Relaxed crystal structures

NiAlW2O8 (P2), relaxed in r2SCAN+U:
{"group": "P2", "cell": {"a": 4.948, "b": 5.524, "c": 9.103, "beta": 90.46}, "sites": [["Ni", "1a", 0, 0, 0], ["Ni", "1c", 0.5, 0.3198, 0], ["Al", "1b", 0, 0.0144, 0.5], ["Al", "1d", 0.5, 0.3071, 0.5], ["W", "2e", 0.0106, 0.4929, 0.7491], ["W", "2e", 0.4852, 0.8402, 0.2562], ["O", "2e", 0.153, 0.28, 0.8761], ["O", "2e", 0.161, 0.7879, 0.3753], ["O", "2e", 0.1659, 0.2899, 0.388], ["O", "2e", 0.167, 0.769, 0.8517], ["O", "2e", 0.3105, 0.5498, 0.1457], ["O", "2e", 0.3259, 0.055, 0.6072], ["O", "2e", 0.3372, 0.5392, 0.6319], ["O", "2e", 0.3491, 0.0391, 0.1198]]}

KYMnWO6 (P21), relaxed in r2SCAN+U:
{"group": "P2_1", "cell": {"a": 5.47, "b": 5.631, "c": 8.162, "beta": 90.74}, "sites": [["K", "2a", 0.2467, 0, 0.0037], ["Y", "2a", 0.2585, 0.0876, 0.5012], ["Mn", "2a", 0.2527, 0.5336, 0.7499], ["W", "2a", 0.2335, 0.5221, 0.2524], ["O", "2a", 0.0525, 0.1984, 0.7541], ["O", "2a", 0.0746, 0.2244, 0.2433], ["O", "2a", 0.1465, 0.4841, 0.4966], ["O", "2a", 0.2878, 0.5298, 0.031], ["O", "2a", 0.435, 0.7927, 0.3198], ["O", "2a", 0.4743, 0.8286, 0.6777]]}
